Relaxed structures from a DFT study of CH3CH2CHCH2 adsorbed on Rh(111)

They can include metastable forms and reference structures, such as a clean host or a free molecule. Learned potentials proposed many of the starting structures, and made any amorphous part.

A slab (C4H8Rh64), relaxed in rev-vdW-DF2 with the first 32 atoms held:
76
Lattice="10.7803 0 0 -5.3901 9.336 0 0 0 25" pbc="T T F"
Rh 0 1.556 6
Rh 2.695 1.556 6
Rh 5.39 1.556 6
Rh 8.085 1.556 6
Rh -1.347 3.89 6
Rh 1.347 3.89 6
Rh 4.043 3.89 6
Rh 6.738 3.89 6
Rh -2.695 6.224 6
Rh 0 6.224 6
Rh 2.695 6.224 6
Rh 5.39 6.224 6
Rh -4.043 8.558 6
Rh -1.348 8.558 6
Rh 1.348 8.558 6
Rh 4.043 8.558 6
Rh 1.347 0.778 8.2
Rh 4.043 0.778 8.2
Rh 6.738 0.778 8.2
Rh 9.433 0.778 8.2
Rh 0 3.112 8.2
Rh 2.695 3.112 8.2
Rh 5.39 3.112 8.2
Rh 8.085 3.112 8.2
Rh -1.347 5.446 8.2
Rh 1.347 5.446 8.2
Rh 4.043 5.446 8.2
Rh 6.738 5.446 8.2
Rh -2.695 7.78 8.2
Rh 0 7.78 8.2
Rh 2.695 7.78 8.2
Rh 5.39 7.78 8.2
Rh 0 0.002 10.361
Rh 2.692 0 10.369
Rh 8.074 0.002 10.364
Rh 1.359 2.325 10.383
Rh 4.038 2.332 10.364
Rh 6.72 2.326 10.383
Rh 9.429 2.337 10.361
Rh -2.699 4.676 10.363
Rh -0.006 4.674 10.366
Rh 2.691 4.67 10.36
Rh 5.384 4.668 10.363
Rh -4.044 7.004 10.361
Rh -1.352 7.031 10.404
Rh 1.337 7.005 10.364
Rh 4.037 7.005 10.362
Rh -0.011 9.334 10.368
Rh -0.02 1.56 12.531
Rh 8.088 1.562 12.53
Rh -1.357 3.89 12.527
Rh 1.341 3.895 12.528
Rh 4.034 3.926 12.525
Rh 6.735 3.897 12.531
Rh -2.716 6.216 12.53
Rh 0 6.211 12.539
Rh 2.693 6.227 12.526
Rh 5.382 6.228 12.528
Rh -4.079 8.546 12.519
Rh 1.37 8.553 12.523
Rh 4.037 8.564 12.529
Rh 2.657 1.579 12.564
Rh 5.411 1.584 12.552
Rh -1.344 8.54 12.669
C 4.001 0.728 14.339
H 3.058 1.293 14.579
H 4.892 1.349 14.613
H -0.03 6.132 14.788
C -1.347 8.686 14.781
H 0.787 8.519 15.049
H -2.304 8.268 15.122
C -0.147 8.182 15.547
C -0.121 6.675 15.757
H -1.045 6.316 16.233
H 0.738 6.368 16.37
H -0.156 8.682 16.537

A slab (C4H8Rh64), relaxed in rev-vdW-DF2 with the first 32 atoms held:
76
Lattice="10.7803 0 0 -5.3901 9.336 0 0 0 25" pbc="T T F"
Rh 0 1.556 6
Rh 2.695 1.556 6
Rh 5.39 1.556 6
Rh 8.085 1.556 6
Rh -1.347 3.89 6
Rh 1.347 3.89 6
Rh 4.043 3.89 6
Rh 6.738 3.89 6
Rh -2.695 6.224 6
Rh 0 6.224 6
Rh 2.695 6.224 6
Rh 5.39 6.224 6
Rh -4.043 8.558 6
Rh -1.348 8.558 6
Rh 1.348 8.558 6
Rh 4.043 8.558 6
Rh 1.347 0.778 8.2
Rh 4.043 0.778 8.2
Rh 6.738 0.778 8.2
Rh 9.433 0.778 8.2
Rh 0 3.112 8.2
Rh 2.695 3.112 8.2
Rh 5.39 3.112 8.2
Rh 8.085 3.112 8.2
Rh -1.347 5.446 8.2
Rh 1.347 5.446 8.2
Rh 4.043 5.446 8.2
Rh 6.738 5.446 8.2
Rh -2.695 7.78 8.2
Rh 0 7.78 8.2
Rh 2.695 7.78 8.2
Rh 5.39 7.78 8.2
Rh -0.004 0.021 10.39
Rh 2.686 0.006 10.362
Rh 5.385 0.004 10.361
Rh 8.084 0.004 10.358
Rh -1.344 2.329 10.381
Rh 1.329 2.327 10.386
Rh 4.032 2.338 10.363
Rh 6.738 2.338 10.36
Rh -2.693 4.664 10.368
Rh -0.005 4.666 10.361
Rh 2.684 4.666 10.368
Rh 5.385 4.672 10.361
Rh -4.05 7.015 10.372
Rh -1.353 7.005 10.362
Rh 1.341 7.004 10.364
Rh 4.041 7.013 10.366
Rh 2.712 1.561 12.521
Rh 5.381 1.562 12.53
Rh 8.052 1.556 12.519
Rh -1.373 3.909 12.527
Rh 1.356 3.912 12.522
Rh 4.04 3.898 12.529
Rh 6.721 3.898 12.53
Rh -2.7 6.226 12.529
Rh -0.008 6.234 12.53
Rh 2.688 6.23 12.533
Rh 5.381 6.223 12.53
Rh -4.041 8.547 12.536
Rh -1.345 8.559 12.525
Rh 1.336 8.562 12.528
Rh 4.019 8.553 12.522
Rh -0.007 1.57 12.76
C -0.048 0.983 14.84
C -0.099 2.398 14.771
H -4.064 8.641 14.775
H -1.046 2.92 14.947
H 9.783 0.457 15.013
H 0.796 2.975 15.034
H 2.071 0.863 15.205
C 1.164 0.251 15.355
C -4.384 9.202 16.831
H 5.518 8.556 16.976
H -3.497 8.659 17.187
H 0.877 0.764 17.453

A slab (C4H8Rh64), relaxed in rev-vdW-DF2 with the first 32 atoms held:
76
Lattice="10.7803 0 0 -5.3901 9.336 0 0 0 25" pbc="T T F"
Rh 0 1.556 6
Rh 2.695 1.556 6
Rh 5.39 1.556 6
Rh 8.085 1.556 6
Rh -1.347 3.89 6
Rh 1.347 3.89 6
Rh 4.043 3.89 6
Rh 6.738 3.89 6
Rh -2.695 6.224 6
Rh 0 6.224 6
Rh 2.695 6.224 6
Rh 5.39 6.224 6
Rh -4.043 8.558 6
Rh -1.348 8.558 6
Rh 1.348 8.558 6
Rh 4.043 8.558 6
Rh 1.347 0.778 8.2
Rh 4.043 0.778 8.2
Rh 6.738 0.778 8.2
Rh 9.433 0.778 8.2
Rh 0 3.112 8.2
Rh 2.695 3.112 8.2
Rh 5.39 3.112 8.2
Rh 8.085 3.112 8.2
Rh -1.347 5.446 8.2
Rh 1.347 5.446 8.2
Rh 4.043 5.446 8.2
Rh 6.738 5.446 8.2
Rh -2.695 7.78 8.2
Rh 0 7.78 8.2
Rh 2.695 7.78 8.2
Rh 5.39 7.78 8.2
Rh -0.006 0.024 10.391
Rh 2.686 0.005 10.357
Rh 5.385 0.004 10.361
Rh 8.085 0.005 10.364
Rh -1.343 2.329 10.389
Rh 1.332 2.328 10.382
Rh 4.032 2.338 10.361
Rh 6.738 2.338 10.363
Rh -2.693 4.665 10.367
Rh -0.005 4.666 10.36
Rh 2.683 4.664 10.369
Rh 5.385 4.672 10.36
Rh -1.353 7.005 10.363
Rh 1.342 7.005 10.363
Rh 4.039 7.014 10.368
Rh 6.728 7.014 10.367
Rh 2.711 1.555 12.518
Rh 5.379 1.561 12.527
Rh 8.052 1.563 12.529
Rh -1.374 3.915 12.524
Rh 1.353 3.906 12.522
Rh 4.041 3.897 12.529
Rh 6.721 3.901 12.529
Rh -2.704 6.231 12.53
Rh -0.009 6.234 12.529
Rh 2.685 6.226 12.532
Rh 5.384 6.223 12.529
Rh -4.034 8.551 12.525
Rh -1.352 8.562 12.529
Rh 1.33 8.556 12.523
Rh 4.029 8.55 12.532
Rh -0.005 1.569 12.771
H 8.049 1.493 14.828
C 0.104 2.409 14.775
H 4.094 8.663 14.779
C 0.085 0.996 14.874
H 1.051 2.943 14.916
H 1.058 0.501 14.994
H -0.784 2.986 15.049
C 9.711 0.201 15.444
C 8.431 0.969 15.732
H 7.633 0.29 16.062
H 4.684 9.058 16.374
H 8.582 1.736 16.507

A slab (C4H8Rh64), relaxed in rev-vdW-DF2 with the first 32 atoms held:
76
Lattice="10.7803 0 0 -5.3901 9.336 0 0 0 25" pbc="T T F"
Rh 0 1.556 6
Rh 2.695 1.556 6
Rh 5.39 1.556 6
Rh 8.085 1.556 6
Rh -1.347 3.89 6
Rh 1.347 3.89 6
Rh 4.043 3.89 6
Rh 6.738 3.89 6
Rh -2.695 6.224 6
Rh 0 6.224 6
Rh 2.695 6.224 6
Rh 5.39 6.224 6
Rh -4.043 8.558 6
Rh -1.348 8.558 6
Rh 1.348 8.558 6
Rh 4.043 8.558 6
Rh 1.347 0.778 8.2
Rh 4.043 0.778 8.2
Rh 6.738 0.778 8.2
Rh 9.433 0.778 8.2
Rh 0 3.112 8.2
Rh 2.695 3.112 8.2
Rh 5.39 3.112 8.2
Rh 8.085 3.112 8.2
Rh -1.347 5.446 8.2
Rh 1.347 5.446 8.2
Rh 4.043 5.446 8.2
Rh 6.738 5.446 8.2
Rh -2.695 7.78 8.2
Rh 0 7.78 8.2
Rh 2.695 7.78 8.2
Rh 5.39 7.78 8.2
Rh -0.005 0.029 10.404
Rh 2.685 0.003 10.364
Rh 5.385 0.003 10.362
Rh 8.084 0.002 10.361
Rh 1.336 2.332 10.368
Rh 4.032 2.336 10.364
Rh 6.737 2.336 10.361
Rh 9.43 2.334 10.369
Rh -2.683 4.659 10.383
Rh -0.005 4.665 10.364
Rh 2.677 4.66 10.383
Rh 5.386 4.671 10.361
Rh -1.352 7.004 10.36
Rh 1.341 7.002 10.363
Rh 4.039 7.009 10.363
Rh 6.731 7.008 10.366
Rh 8.049 1.544 12.519
Rh 2.717 1.55 12.523
Rh 5.384 1.562 12.529
Rh 4.046 3.896 12.53
Rh 6.718 3.894 12.531
Rh -2.702 6.229 12.528
Rh 2.692 6.231 12.531
Rh 5.381 6.224 12.527
Rh -0.009 6.26 12.525
Rh -4.043 8.545 12.539
Rh -1.35 8.561 12.526
Rh 1.339 8.561 12.528
Rh 4.022 8.55 12.529
Rh -1.386 3.913 12.564
Rh 1.368 3.918 12.552
Rh 0.003 1.538 12.669
C -0.044 3.06 14.34
H -0.986 3.626 14.578
H 0.847 3.679 14.614
C -0.005 1.683 14.782
H -4.084 8.462 14.788
H 9.817 1.266 15.121
H 2.128 1.51 15.053
C 1.193 1.175 15.549
C -4.176 9.004 15.757
H 5.677 8.646 16.231
H -3.32 8.694 16.373
H 1.184 1.674 16.54

A slab (C4H8Rh64), relaxed in rev-vdW-DF2 with the first 32 atoms held:
76
Lattice="10.7803 0 0 -5.3901 9.336 0 0 0 25" pbc="T T F"
Rh 0 1.556 6
Rh 2.695 1.556 6
Rh 5.39 1.556 6
Rh 8.085 1.556 6
Rh -1.347 3.89 6
Rh 1.347 3.89 6
Rh 4.043 3.89 6
Rh 6.738 3.89 6
Rh -2.695 6.224 6
Rh 0 6.224 6
Rh 2.695 6.224 6
Rh 5.39 6.224 6
Rh -4.043 8.558 6
Rh -1.348 8.558 6
Rh 1.348 8.558 6
Rh 4.043 8.558 6
Rh 1.347 0.778 8.2
Rh 4.043 0.778 8.2
Rh 6.738 0.778 8.2
Rh 9.433 0.778 8.2
Rh 0 3.112 8.2
Rh 2.695 3.112 8.2
Rh 5.39 3.112 8.2
Rh 8.085 3.112 8.2
Rh -1.347 5.446 8.2
Rh 1.347 5.446 8.2
Rh 4.043 5.446 8.2
Rh 6.738 5.446 8.2
Rh -2.695 7.78 8.2
Rh 0 7.78 8.2
Rh 2.695 7.78 8.2
Rh 5.39 7.78 8.2
Rh -0.005 0.018 10.373
Rh 2.689 0.013 10.368
Rh 5.384 0.004 10.361
Rh 8.079 0.005 10.362
Rh -1.35 2.34 10.363
Rh 1.344 2.343 10.366
Rh 4.035 2.34 10.361
Rh 6.731 2.34 10.361
Rh -2.693 4.672 10.359
Rh 0.011 4.662 10.39
Rh 2.672 4.662 10.396
Rh 5.376 4.673 10.363
Rh -1.349 7 10.366
Rh 1.342 7.001 10.363
Rh 4.031 7.002 10.367
Rh 6.731 7.007 10.359
Rh 2.706 1.549 12.531
Rh -0.02 1.556 12.537
Rh 5.389 1.562 12.529
Rh 8.068 1.563 12.529
Rh -1.388 3.909 12.52
Rh 4.058 3.9 12.527
Rh 6.727 3.899 12.529
Rh -2.709 6.234 12.528
Rh -0.02 6.246 12.53
Rh 2.686 6.248 12.534
Rh 5.388 6.233 12.524
Rh -4.049 8.55 12.525
Rh -1.356 8.566 12.529
Rh 1.336 8.574 12.525
Rh 4.037 8.572 12.527
Rh 1.343 3.894 12.748
C 1.215 2.658 14.55
H 0.259 2.115 14.696
H 2.708 6.559 14.709
H 2.094 2.042 14.803
C 1.263 4.045 14.892
H 0.306 4.525 15.137
H 3.386 4.179 15.232
C 2.449 4.595 15.649
C 2.521 6.112 15.714
H 1.581 6.552 16.082
H 3.348 6.45 16.355
H 2.372 4.201 16.683
